Relaxed structures from a DFT study of the reaction O-H* + Mo(NMe2)4 → O-Mo(NMe2)3* + HNMe2 (first ligand exchange) on α-cristobalite SiO2(101) with 4.9 single silanols per nm²

They can include metastable forms and reference structures, such as a clean host or a free molecule. Learned potentials proposed many of the starting structures, and made any amorphous part.

A slab (C8H40MoN4O64Si32), relaxed in r2SCAN+rVV10 with the first 40 atoms held:
149
Lattice="12.8567 0 0 -2.0524 12.6918 0 0 0 27.5" pbc="T T F"
H 7.08 2.814 6
H 3.353 5.987 6
H -0.375 9.16 6
H 8.755 12.333 6
H 1.73 0.184 6.474
H 10.859 3.357 6.474
H 7.132 6.53 6.474
H 3.405 9.703 6.474
O 5.86 1.102 7.332
O 2.133 4.275 7.332
O 11.262 7.448 7.332
O 7.535 10.621 7.332
Si 6.589 2.542 7.355
Si 2.862 5.715 7.355
Si -0.866 8.888 7.355
Si 8.264 12.061 7.355
Si 2.254 0.295 7.843
O 9.267 0.518 7.773
Si 11.383 3.467 7.843
O 5.539 3.691 7.773
Si 7.656 6.64 7.843
O 1.812 6.864 7.773
Si 3.929 9.813 7.843
O 10.941 10.037 7.773
O 0 2.816 7.898
O 9.129 5.989 7.898
O 5.402 9.162 7.898
O 1.675 12.335 7.898
Si 5.232 0.017 8.345
O 2.383 1.84 8.29
Si 1.505 3.19 8.345
O 11.512 5.013 8.29
Si 10.634 6.363 8.345
O 7.785 8.186 8.29
Si 6.907 9.536 8.345
O 4.058 11.358 8.29
O 7.806 2.577 8.414
O 4.078 5.75 8.414
O 0.351 8.923 8.414
O 9.481 12.096 8.414
Si 5.376 4.888 8.847
Si 9.105 1.719 8.854
O 10.407 2.676 8.862
O 6.677 5.847 8.865
Si 1.652 8.065 8.854
O 2.952 9.021 8.863
Si 10.784 11.239 8.856
O -0.775 12.198 8.863
O 5.257 0.677 9.809
O 1.517 3.845 9.816
O 10.676 7.01 9.819
O 6.861 10.187 9.829
O 5.174 4.267 10.326
O 8.921 1.157 10.357
O 1.471 7.49 10.356
O 10.63 10.672 10.366
O 0.049 2.201 11.245
O 9.165 5.374 11.204
Si 9.97 6.78 11.242
O 1.753 11.718 11.24
Si 4.586 0.45 11.25
Si 0.834 3.618 11.252
O 5.413 8.573 11.292
Si 6.206 9.992 11.297
O 3.537 1.652 11.54
O 8.966 8.005 11.541
O -0.181 4.83 11.577
O 5.218 11.195 11.708
Si 9.367 1.388 11.898
Si 5.641 4.51 11.855
Si 1.918 7.717 11.898
Si 11.074 10.902 11.911
O 7.12 3.929 12.127
O 5.754 6.088 12.148
O 10.841 0.788 12.17
O 9.508 2.966 12.245
O 3.379 7.1 12.195
O -0.305 10.34 12.229
Si 8.663 4.334 12.348
O 2.039 9.284 12.252
O -1.705 12.472 12.278
O 5.732 0.521 12.375
Si 12.387 1.165 12.387
O 1.999 3.651 12.375
O 11.107 6.791 12.396
Si 4.938 7.461 12.373
O 7.419 9.973 12.373
Si 1.261 10.69 12.4
Si 3.306 2.754 12.702
Si -0.417 5.938 12.737
Si 8.734 9.105 12.707
O 4.592 3.735 12.824
O 0.842 6.947 12.834
O 10.011 10.094 12.834
O 8.32 0.638 12.855
Si 4.973 12.336 12.869
O -0.225 1.855 13.849
O 8.892 5.051 13.801
O 1.592 11.371 13.848
O 5.257 7.996 13.878
O 2.911 1.995 14.094
H 9.795 4.993 14.144
O -0.756 5.191 14.147
H 6.202 8.005 14.097
O 8.39 8.327 14.104
H 2.545 11.442 14.054
H 3.294 1.121 14.236
H 0.695 1.831 14.153
H 8.743 7.434 14.201
H -0.408 4.301 14.269
O 4.629 11.734 14.295
H 7.244 2.752 14.396
H 8.58 12.102 14.602
H 7.431 10.775 14.815
H 5.229 9.767 15.13
H 5.169 2.245 15.157
H 8.71 2.176 15.207
C 8.038 11.504 15.347
C 7.675 2.469 15.365
H 3.073 10.106 15.943
N 6.92 1.392 15.975
H 7.654 3.369 15.998
H 8.789 10.976 15.953
H 10.643 1.255 16.14
C 5.522 1.759 16.074
N 5.155 9.875 16.139
H 4.895 0.873 16.244
H 3.585 8.436 16.242
N 7.186 12.357 16.161
Mo 5.294 12.21 16.281
H 5.914 7.924 16.504
H 7.129 9.224 16.482
C 3.783 9.485 16.491
C 10.04 0.672 16.849
C 6.113 8.967 16.778
H 5.335 2.452 16.907
H 9.392 1.341 17.412
H 10.74 0.19 17.545
H 3.634 9.634 17.562
H 6.026 9.056 17.859
N 5.153 11.99 18.23
H 5.283 0.146 18.274
H 7.014 11.095 18.585
C 3.976 12.42 18.952
C 6.117 11.389 19.127
H 3.507 11.589 19.501
H 5.714 10.502 19.642
H 6.279 0.505 19.69
H 6.407 12.104 19.911

A slab (C8H40MoN4O64Si32), relaxed in r2SCAN+rVV10 with the first 40 atoms held:
149
Lattice="12.8567 0 0 -2.0524 12.6918 0 0 0 27.5" pbc="T T F"
H 7.08 2.814 6
H 3.353 5.987 6
H -0.375 9.16 6
H 8.755 12.333 6
H 1.73 0.184 6.474
H 10.859 3.357 6.474
H 7.132 6.53 6.474
H 3.405 9.703 6.474
O 5.86 1.102 7.332
O 2.133 4.275 7.332
O 11.262 7.448 7.332
O 7.535 10.621 7.332
Si 6.589 2.542 7.355
Si 2.862 5.715 7.355
Si -0.866 8.888 7.355
Si 8.264 12.061 7.355
Si 2.254 0.295 7.843
O 9.267 0.518 7.773
Si 11.383 3.467 7.843
O 5.539 3.691 7.773
Si 7.656 6.64 7.843
O 1.812 6.864 7.773
Si 3.929 9.813 7.843
O 10.941 10.037 7.773
O 0 2.816 7.898
O 9.129 5.989 7.898
O 5.402 9.162 7.898
O 1.675 12.335 7.898
Si 5.232 0.017 8.345
O 2.383 1.84 8.29
Si 1.505 3.19 8.345
O 11.512 5.013 8.29
Si 10.634 6.363 8.345
O 7.785 8.186 8.29
Si 6.907 9.536 8.345
O 4.058 11.358 8.29
O 7.806 2.577 8.414
O 4.078 5.75 8.414
O 0.351 8.923 8.414
O 9.481 12.096 8.414
Si 9.107 1.721 8.847
O 10.406 2.679 8.864
Si 5.375 4.89 8.862
O 6.681 5.844 8.865
Si 1.65 8.073 8.866
O 2.964 9.01 8.86
Si 10.776 11.236 8.851
O -0.779 12.192 8.864
O 5.303 0.659 9.813
O 1.515 3.811 9.835
O 10.657 6.988 9.831
O 6.931 10.161 9.831
O 10.522 10.651 10.333
O 8.933 1.149 10.351
O 5.171 4.344 10.375
O 1.451 7.595 10.401
O 1.737 11.631 11.094
Si 4.553 0.353 11.208
O 9.142 5.345 11.232
O 5.496 8.458 11.248
O -0.015 2.199 11.26
Si 0.844 3.576 11.279
Si 9.959 6.747 11.255
Si 6.254 9.892 11.259
O 3.547 1.589 11.473
O -0.117 4.831 11.615
O 8.947 7.965 11.573
O 5.215 11.085 11.59
Si 9.359 1.374 11.893
Si 5.574 4.5 11.938
Si 11.039 10.863 11.854
Si 1.865 7.848 11.955
O -0.352 10.256 12.034
O 10.814 0.776 12.229
O 7.073 3.956 12.202
O 3.332 7.215 12.218
O -1.731 12.435 12.213
O 9.441 2.938 12.284
O 5.706 0.37 12.359
Si 12.381 1.127 12.394
O 1.994 3.516 12.414
Si 8.625 4.325 12.386
O 5.624 6.058 12.386
O 11.092 6.744 12.408
Si 4.894 7.495 12.415
O 1.978 9.381 12.429
O 7.402 9.937 12.401
Si 1.148 10.808 12.407
Si 3.301 2.594 12.719
Si 8.735 9.079 12.728
Si 4.988 12.24 12.695
O 8.274 0.584 12.801
O 4.559 3.625 12.849
Si -0.399 5.945 12.755
O 9.993 10.083 12.831
O 0.812 7.005 12.865
O 1.28 11.726 13.676
O 8.889 5.024 13.844
O 5.169 8.262 13.847
H 3.113 0.703 13.913
O -0.176 1.763 13.868
O 2.993 1.699 14.034
H 4.898 10.487 14.036
H 0.754 1.701 14.139
H 9.812 5.011 14.134
H 6.094 8.252 14.135
O 8.397 8.323 14.14
O 4.834 11.45 14.145
O -0.725 5.201 14.174
H 8.696 7.409 14.219
H -0.346 4.324 14.3
H 7.887 11.418 14.588
H 5.506 0.898 14.741
H 6.873 2.038 14.705
H 2.449 11.456 14.972
H 9.167 0.229 15.098
H 3.05 9.181 15.322
C 6.135 1.542 15.35
H 1.329 9.546 15.536
C 7.598 12.016 15.461
H 5.494 2.326 15.77
C 2.331 9.716 15.944
N 2.65 11.156 15.949
H 8.518 12.297 15.988
H 7.856 9.512 16.264
H 0.653 11.755 16.298
N 6.777 0.784 16.417
N 6.713 11.289 16.355
Mo 4.797 11.577 16.56
H 8.262 2.242 16.747
C 1.644 11.885 16.743
H 3.939 0.256 16.752
H 2.371 9.323 16.961
C 7.405 10.189 17
C 7.509 1.673 17.308
H 6.729 9.611 17.631
H 8.212 10.57 17.641
H 6.836 2.403 17.778
H 1.639 11.51 17.766
H 4.644 9.205 18.013
H 8.011 1.096 18.084
N 4.359 11.259 18.402
C 4.417 9.877 18.849
H 5.766 0.456 19.025
H 3.459 9.554 19.278
C 3.814 12.138 19.417
H 5.195 9.734 19.61
H 2.829 11.796 19.763
H 4.474 12.166 20.294

A slab (C8H40MoN4O64Si32), relaxed in r2SCAN+rVV10 with the first 40 atoms held:
149
Lattice="12.8567 0 0 -2.0524 12.6918 0 0 0 27.5" pbc="T T F"
H 7.08 2.814 6
H 3.353 5.987 6
H -0.375 9.16 6
H 8.755 12.333 6
H 1.73 0.184 6.474
H 10.859 3.357 6.474
H 7.132 6.53 6.474
H 3.405 9.703 6.474
O 5.86 1.102 7.332
O 2.133 4.275 7.332
O 11.262 7.448 7.332
O 7.535 10.621 7.332
Si 6.589 2.542 7.355
Si 2.862 5.715 7.355
Si -0.866 8.888 7.355
Si 8.264 12.061 7.355
Si 2.254 0.295 7.843
O 9.267 0.518 7.773
Si 11.383 3.467 7.843
O 5.539 3.691 7.773
Si 7.656 6.64 7.843
O 1.812 6.864 7.773
Si 3.929 9.813 7.843
O 10.941 10.037 7.773
O 0 2.816 7.898
O 9.129 5.989 7.898
O 5.402 9.162 7.898
O 1.675 12.335 7.898
Si 5.232 0.017 8.345
O 2.383 1.84 8.29
Si 1.505 3.19 8.345
O 11.512 5.013 8.29
Si 10.634 6.363 8.345
O 7.785 8.186 8.29
Si 6.907 9.536 8.345
O 4.058 11.358 8.29
O 7.806 2.577 8.414
O 4.078 5.75 8.414
O 0.351 8.923 8.414
O 9.481 12.096 8.414
Si 9.107 1.721 8.846
O 10.409 2.676 8.864
Si 5.379 4.892 8.854
O 6.68 5.848 8.863
Si 1.65 8.066 8.854
O 2.953 9.02 8.864
Si 10.778 11.237 8.851
O -0.775 12.192 8.865
O 5.26 0.64 9.831
O 1.527 3.823 9.829
O 10.663 7.009 9.822
O 6.908 10.175 9.827
O 8.923 1.138 10.338
O 10.56 10.668 10.347
O 5.203 4.312 10.353
O 1.449 7.499 10.353
O 9.212 5.342 11.229
Si 4.599 0.413 11.281
O 0.12 2.152 11.284
Si 0.882 3.583 11.281
Si 9.992 6.761 11.262
O 5.481 8.525 11.283
Si 6.259 9.945 11.285
O 1.718 11.712 11.281
O 3.605 1.647 11.597
O -0.148 4.779 11.617
O 8.973 7.962 11.603
O 5.247 11.153 11.634
Si 9.41 1.358 11.863
Si 5.689 4.532 11.885
Si 1.939 7.699 11.886
Si 11.064 10.842 11.875
O 10.874 0.717 12.108
O 7.161 3.917 12.132
O 3.407 7.072 12.097
O -0.323 10.212 12.056
O 9.554 2.925 12.227
O 5.797 6.098 12.249
O 2.051 9.261 12.284
O -1.664 12.404 12.285
O 5.749 0.403 12.415
Si 12.419 1.095 12.371
O 2.044 3.611 12.404
Si 8.708 4.294 12.364
O 11.151 6.77 12.391
Si 4.944 7.463 12.391
O 7.444 9.965 12.385
Si 1.205 10.63 12.379
Si -0.381 5.918 12.749
O 8.353 0.612 12.821
Si 3.378 2.757 12.756
O 4.646 3.75 12.843
O 0.892 6.907 12.835
Si 8.744 9.082 12.754
O 10.027 10.066 12.842
Si 5.05 12.281 12.788
O -0.173 1.806 13.825
O 8.941 4.962 13.834
O 5.074 8.092 13.878
O 1.438 11.216 13.876
H 1.31 12.156 14.042
O 3.14 1.999 14.179
H 9.85 4.941 14.165
O -0.736 5.208 14.175
H 5.961 8.265 14.215
O 8.401 8.366 14.172
H 8.725 7.471 14.314
O 4.959 11.645 14.269
H -0.25 4.408 14.396
H 12.113 1.519 14.549
H 2.219 1.978 14.461
H 6.284 2.093 14.506
H 4.235 11.038 14.451
H 10.221 2.334 14.847
H 9.031 1.078 15.208
H 7.383 3.208 15.341
C 6.462 2.63 15.448
H 10.721 0.806 15.65
C 9.923 1.575 15.59
H 5.624 3.329 15.578
H 5.12 0.346 15.863
N 6.574 1.698 16.558
C 5.346 0.949 16.754
H 11.219 3.607 16.797
H 4.484 1.61 16.925
N 9.665 2.18 16.877
H 5.587 11.667 16.983
C 10.857 2.784 17.435
H 11.682 2.06 17.535
H 5.449 0.275 17.606
Mo 8.022 1.757 17.837
H 6.991 10.972 17.82
C 6.025 11.478 17.965
H 8.493 4.681 18.072
H 10.646 3.197 18.423
H 5.37 10.781 18.507
N 8.225 0.036 18.696
H 6.911 5.069 18.781
C 7.856 4.532 18.946
N 7.645 3.113 19.174
H 8.35 5 19.81
H 7.828 12.067 19.854
C 6.838 12.531 19.972
H 5.772 3.382 20.146
C 6.743 2.885 20.291
H 6.567 1.815 20.418
H 9.014 0.796 20.482
H 6.247 11.871 20.623
H 7.171 3.273 21.226

A slab (C8H40MoN4O64Si32), relaxed in r2SCAN+rVV10 with the first 40 atoms held:
149
Lattice="12.8567 0 0 -2.0524 12.6918 0 0 0 27.5" pbc="T T F"
H 7.08 2.814 6
H 3.353 5.987 6
H -0.375 9.16 6
H 8.755 12.333 6
H 1.73 0.184 6.474
H 10.859 3.357 6.474
H 7.132 6.53 6.474
H 3.405 9.703 6.474
O 5.86 1.102 7.332
O 2.133 4.275 7.332
O 11.262 7.448 7.332
O 7.535 10.621 7.332
Si 6.589 2.542 7.355
Si 2.862 5.715 7.355
Si -0.866 8.888 7.355
Si 8.264 12.061 7.355
Si 2.254 0.294 7.843
O 9.266 0.518 7.774
Si 11.383 3.467 7.843
O 5.539 3.691 7.774
Si 7.656 6.64 7.843
O 1.812 6.864 7.774
Si 3.929 9.813 7.843
O 10.942 10.037 7.774
O 0 2.816 7.898
O 9.129 5.989 7.898
O 5.402 9.162 7.898
O 1.675 12.335 7.898
Si 5.232 0.017 8.345
O 2.383 1.84 8.29
Si 1.505 3.19 8.345
O 11.512 5.013 8.29
Si 10.634 6.363 8.345
O 7.785 8.186 8.29
Si 6.907 9.536 8.345
O 4.058 11.358 8.29
O 7.806 2.577 8.414
O 4.078 5.75 8.414
O 0.351 8.923 8.414
O 9.48 12.096 8.414
Si 10.775 11.238 8.845
Si 9.107 1.72 8.852
O 10.408 2.677 8.863
Si 5.377 4.891 8.855
O 6.68 5.846 8.864
Si 1.65 8.067 8.858
O 2.955 9.018 8.864
O -0.775 12.188 8.866
O 5.27 0.628 9.836
O 1.53 3.83 9.825
O 10.669 7.006 9.822
O 6.92 10.176 9.826
O 10.522 10.654 10.327
O 8.936 1.154 10.355
O 5.185 4.315 10.354
O 1.452 7.523 10.369
O 0.103 2.139 11.236
O 9.199 5.335 11.212
O 5.476 8.506 11.24
Si 4.615 0.373 11.287
Si 0.874 3.563 11.269
Si 9.989 6.747 11.255
Si 6.258 9.927 11.273
O 1.766 11.657 11.267
O 3.597 1.593 11.596
O -0.155 4.758 11.618
O 8.969 7.948 11.592
O 5.247 11.132 11.629
Si 11.044 10.837 11.844
Si 9.409 1.372 11.89
Si 5.655 4.518 11.892
Si 1.915 7.714 11.912
O -0.347 10.189 11.994
O 10.879 0.759 12.148
O 7.136 3.924 12.134
O 3.39 7.104 12.138
O -1.671 12.396 12.243
O 9.526 2.939 12.267
O 5.757 6.083 12.272
O 5.763 0.39 12.425
Si 12.435 1.099 12.371
O 2.036 3.577 12.393
Si 8.681 4.309 12.363
O 11.144 6.753 12.39
Si 4.939 7.471 12.373
O 2.006 9.261 12.362
O 7.427 9.928 12.391
Si 1.16 10.646 12.386
Si 3.356 2.705 12.745
Si 8.743 9.064 12.745
O 8.35 0.607 12.831
O 4.617 3.715 12.842
Si -0.392 5.892 12.752
O 0.875 6.889 12.845
O 10.014 10.063 12.829
Si 5.062 12.259 12.789
O -0.163 1.765 13.839
O 8.904 5.024 13.815
O 5.142 8.156 13.837
O 1.257 11.407 13.801
H 0.758 1.752 14.136
H 3.324 1.046 14.24
O 3.006 1.955 14.151
H 9.807 4.977 14.16
O -0.745 5.181 14.177
H 8.689 7.401 14.24
H 6.052 8.241 14.15
O 8.431 8.328 14.165
H -0.379 4.304 14.333
H 4.605 10.687 14.305
O 4.967 11.578 14.252
H -0.902 9.181 14.398
H 0.813 11 14.639
H -1.507 11.615 14.808
H 2.74 9.398 15.288
C -0.558 9.15 15.438
H 0.246 8.415 15.512
H 2.478 12.403 15.706
C -1.148 11.461 15.832
H 3.278 7.836 15.911
N -0.071 10.465 15.872
H -1.405 8.811 16.049
C 3.229 8.91 16.136
H 4.266 9.27 16.2
H -0.778 12.419 16.207
H 10.849 11.153 16.44
H 4.43 1.252 16.581
C 4.745 0.203 16.66
H 5.834 0.187 16.796
N 2.493 9.162 17.362
Mo 1.123 10.517 17.472
N 1.999 12.22 17.747
H 3.248 7.504 18.428
C 3.172 8.596 18.517
H 4.195 8.987 18.621
H 0.193 8.017 18.77
N -0.03 10.094 18.95
C 4.477 0.022 19.045
H 4.212 1.082 19.166
H 11.402 8.537 19.185
H 3.513 12.634 19.175
C -0.387 8.739 19.345
H -0.572 12.089 19.302
H 2.619 8.826 19.428
H 10.958 10.925 19.516
C -0.822 11.088 19.659
H 1.938 12.15 19.843
H -0.18 8.578 20.412
H -0.625 11.049 20.739

A slab (C6H33MoN3O64Si32), relaxed in r2SCAN+rVV10 with the first 40 atoms held:
139
Lattice="12.8567 0 0 -2.0524 12.6918 0 0 0 27.5" pbc="T T F"
H 7.08 2.814 6
H 3.353 5.987 6
H -0.375 9.16 6
H 8.755 12.333 6
H 1.73 0.184 6.474
H 10.859 3.357 6.474
H 7.132 6.53 6.474
H 3.405 9.703 6.474
O 5.86 1.102 7.332
O 2.133 4.275 7.332
O 11.262 7.448 7.332
O 7.535 10.621 7.332
Si 6.589 2.542 7.355
Si 2.862 5.715 7.355
Si -0.866 8.888 7.355
Si 8.264 12.061 7.355
Si 2.254 0.295 7.843
O 9.267 0.518 7.773
Si 11.383 3.467 7.843
O 5.539 3.691 7.773
Si 7.656 6.64 7.843
O 1.812 6.864 7.773
Si 3.929 9.813 7.843
O 10.941 10.037 7.773
O 0 2.816 7.898
O 9.129 5.989 7.898
O 5.402 9.162 7.898
O 1.675 12.335 7.898
Si 5.232 0.017 8.345
O 2.383 1.84 8.29
Si 1.505 3.19 8.345
O 11.512 5.013 8.29
Si 10.634 6.363 8.345
O 7.785 8.186 8.29
Si 6.907 9.536 8.345
O 4.058 11.358 8.29
O 7.806 2.577 8.414
O 4.078 5.75 8.414
O 0.351 8.923 8.414
O 9.481 12.096 8.414
Si 10.776 11.238 8.85
Si 9.107 1.72 8.853
O 10.407 2.677 8.863
Si 5.376 4.891 8.857
O 6.68 5.845 8.865
Si 1.651 8.068 8.857
O 2.957 9.017 8.863
O -0.775 12.19 8.865
O 5.283 0.643 9.828
O 1.519 3.829 9.825
O 10.661 6.999 9.826
O 6.926 10.172 9.824
O 10.534 10.665 10.339
O 8.93 1.154 10.356
O 5.176 4.329 10.363
O 1.457 7.53 10.372
O 0.067 2.159 11.244
O 9.18 5.336 11.223
O 5.474 8.494 11.236
O 1.741 11.669 11.205
Si 4.599 0.379 11.263
Si 0.855 3.574 11.267
Si 9.973 6.748 11.256
Si 6.248 9.921 11.26
O 3.584 1.605 11.558
O -0.156 4.787 11.612
O 8.953 7.954 11.584
O 5.226 11.122 11.592
Si 9.382 1.367 11.897
Si 5.627 4.518 11.909
Si 1.901 7.75 11.915
Si 11.041 10.855 11.864
O -0.349 10.225 12.033
O 10.854 0.767 12.17
O 7.11 3.935 12.152
O 3.373 7.14 12.177
O 9.488 2.934 12.281
O 5.718 6.081 12.31
O -1.695 12.416 12.262
O 5.74 0.384 12.412
Si 12.409 1.117 12.386
O 2.021 3.583 12.388
Si 8.657 4.312 12.375
O 11.122 6.758 12.397
Si 4.928 7.485 12.388
O 1.998 9.298 12.354
O 7.408 9.94 12.387
Si 1.166 10.699 12.384
Si 3.329 2.688 12.73
Si 8.726 9.073 12.734
O 8.32 0.583 12.824
O 4.591 3.699 12.85
Si -0.401 5.913 12.751
O 0.852 6.932 12.848
O 9.998 10.068 12.828
Si 5.029 12.235 12.76
O -0.185 1.796 13.848
O 8.886 5.028 13.827
O 5.168 8.203 13.838
O 1.308 11.474 13.777
H 3.196 0.952 14.134
H 0.738 1.769 14.143
O 2.96 1.895 14.106
H 6.088 8.236 14.14
H 9.789 4.979 14.17
O -0.731 5.195 14.178
H 8.682 7.42 14.247
O 8.392 8.335 14.15
H 4.779 10.542 14.185
O 4.887 11.501 14.2
H -0.385 4.305 14.312
H 11.17 8.728 14.731
H 1.877 8.361 15.051
H 5.24 0.175 15.343
H -0.146 8.067 15.296
H 10.52 10.967 15.305
C -0.96 8.744 15.55
Mo 1.357 10.657 15.631
H 3.457 7.936 15.658
N -0.475 10.097 15.786
C 2.461 8.25 15.988
C -1.579 10.992 16.098
H 4.429 1.497 16.212
H -1.221 12.017 16.2
C 4.785 0.464 16.292
H 11.4 8.352 16.448
H 1.989 7.446 16.563
N 1.635 12.251 16.627
N 2.498 9.509 16.71
H 4.61 9.754 16.775
H 10.785 10.698 17.036
H 5.565 0.434 17.063
C 3.725 9.763 17.429
H 2.615 0.923 17.825
H 3.668 10.736 17.915
C 1.01 12.613 17.887
H 0.236 11.891 18.14
H 3.881 9.003 18.205
H 1.75 12.633 18.698

A slab (C6H33MoN3O64Si32), relaxed in r2SCAN+rVV10 with the first 40 atoms held:
139
Lattice="12.8567 0 0 -2.0524 12.6918 0 0 0 27.5" pbc="T T F"
H 7.08 2.814 6
H 3.353 5.987 6
H -0.375 9.16 6
H 8.755 12.333 6
H 1.73 0.184 6.474
H 10.859 3.357 6.474
H 7.132 6.53 6.474
H 3.405 9.703 6.474
O 5.86 1.102 7.332
O 2.133 4.275 7.332
O 11.262 7.448 7.332
O 7.535 10.621 7.332
Si 6.589 2.542 7.355
Si 2.862 5.715 7.355
Si -0.866 8.888 7.355
Si 8.264 12.061 7.355
Si 2.254 0.295 7.843
O 9.267 0.518 7.773
Si 11.383 3.467 7.843
O 5.539 3.691 7.773
Si 7.656 6.64 7.843
O 1.812 6.864 7.773
Si 3.929 9.813 7.843
O 10.941 10.037 7.773
O 0 2.816 7.898
O 9.129 5.989 7.898
O 5.402 9.162 7.898
O 1.675 12.335 7.898
Si 5.232 0.017 8.345
O 2.383 1.84 8.29
Si 1.505 3.19 8.345
O 11.512 5.013 8.29
Si 10.634 6.363 8.345
O 7.785 8.186 8.29
Si 6.907 9.536 8.345
O 4.058 11.358 8.29
O 7.806 2.577 8.414
O 4.078 5.75 8.414
O 0.351 8.923 8.414
O 9.481 12.096 8.414
Si 5.373 4.891 8.85
Si 10.776 11.239 8.848
Si 9.106 1.721 8.852
O 10.408 2.677 8.864
O 6.682 5.84 8.866
Si 1.653 8.068 8.858
O 2.956 9.02 8.861
O -0.774 12.188 8.865
O 5.275 0.62 9.841
O 1.532 3.828 9.826
O 10.671 6.969 9.84
O 6.947 10.171 9.824
O 5.127 4.319 10.341
O 10.523 10.672 10.336
O 8.921 1.17 10.36
O 1.48 7.529 10.371
O 0.106 2.126 11.219
O 5.515 8.463 11.213
Si 4.615 0.358 11.288
Si 0.878 3.553 11.27
O 9.203 5.318 11.272
Si 10.023 6.717 11.291
Si 6.277 9.894 11.257
O 1.746 11.657 11.265
O 3.613 1.586 11.602
O -0.148 4.746 11.632
O 9.001 7.925 11.615
O 5.246 11.087 11.594
Si 9.389 1.347 11.899
Si 5.633 4.49 11.866
Si 1.937 7.738 11.915
Si 11.048 10.842 11.855
O 7.105 3.845 12.012
O -0.348 10.187 11.991
O 10.871 0.754 12.128
O 3.417 7.132 12.161
O 9.474 2.902 12.349
O 5.77 6.048 12.277
O -1.678 12.399 12.276
O 5.767 0.353 12.428
Si 12.424 1.102 12.361
O 2.039 3.551 12.395
Si 8.621 4.272 12.355
O 11.172 6.708 12.426
Si 4.977 7.453 12.369
O 2.025 9.287 12.359
O 7.43 9.905 12.392
Si 1.151 10.655 12.404
Si 8.756 9.053 12.748
O 8.35 0.536 12.826
Si 3.359 2.688 12.756
Si -0.337 5.875 12.785
O 0.898 6.914 12.836
O 10.013 10.062 12.827
Si 5.052 12.195 12.765
O 4.616 3.705 12.85
O -0.217 1.811 13.817
O 8.75 5.039 13.794
O 5.247 8.158 13.82
O 1.21 11.402 13.823
H 0.697 1.827 14.137
H 6.166 8.14 14.124
H 3.333 1.018 14.228
O 3.03 1.935 14.164
O -0.48 5.175 14.239
O 8.427 8.328 14.173
H 5.005 10.492 14.194
O 4.901 11.451 14.197
H -0.555 4.215 14.251
H 8.789 7.441 14.291
H 8.71 4.503 14.589
H 2.609 7.692 14.921
H 3.136 9.359 15.121
H 10.042 10.836 15.317
H 11.11 9.431 15.437
C 2.597 8.541 15.613
Mo 0.921 10.822 15.695
H 0.019 0.303 15.864
N 1.232 8.946 15.92
C 10.811 10.354 15.931
H 0.388 7.02 16.001
N -0.894 11.226 16.112
H 3.581 11.975 16.115
H 3.156 8.255 16.514
C 0.503 7.912 16.629
C -1.322 12.548 16.568
H 1.59 0.518 16.675
H -0.486 8.273 16.907
H 10.354 10.108 16.9
C 3.192 12.085 17.128
N 1.789 11.714 17.181
H 5.378 0.443 17.427
H 1.033 7.61 17.543
H -1.827 12.476 17.541
H 3.803 11.472 17.807
C 1.28 11.769 18.543
H 0.236 11.459 18.577
H 3.405 0.098 18.945
H 1.856 11.114 19.211
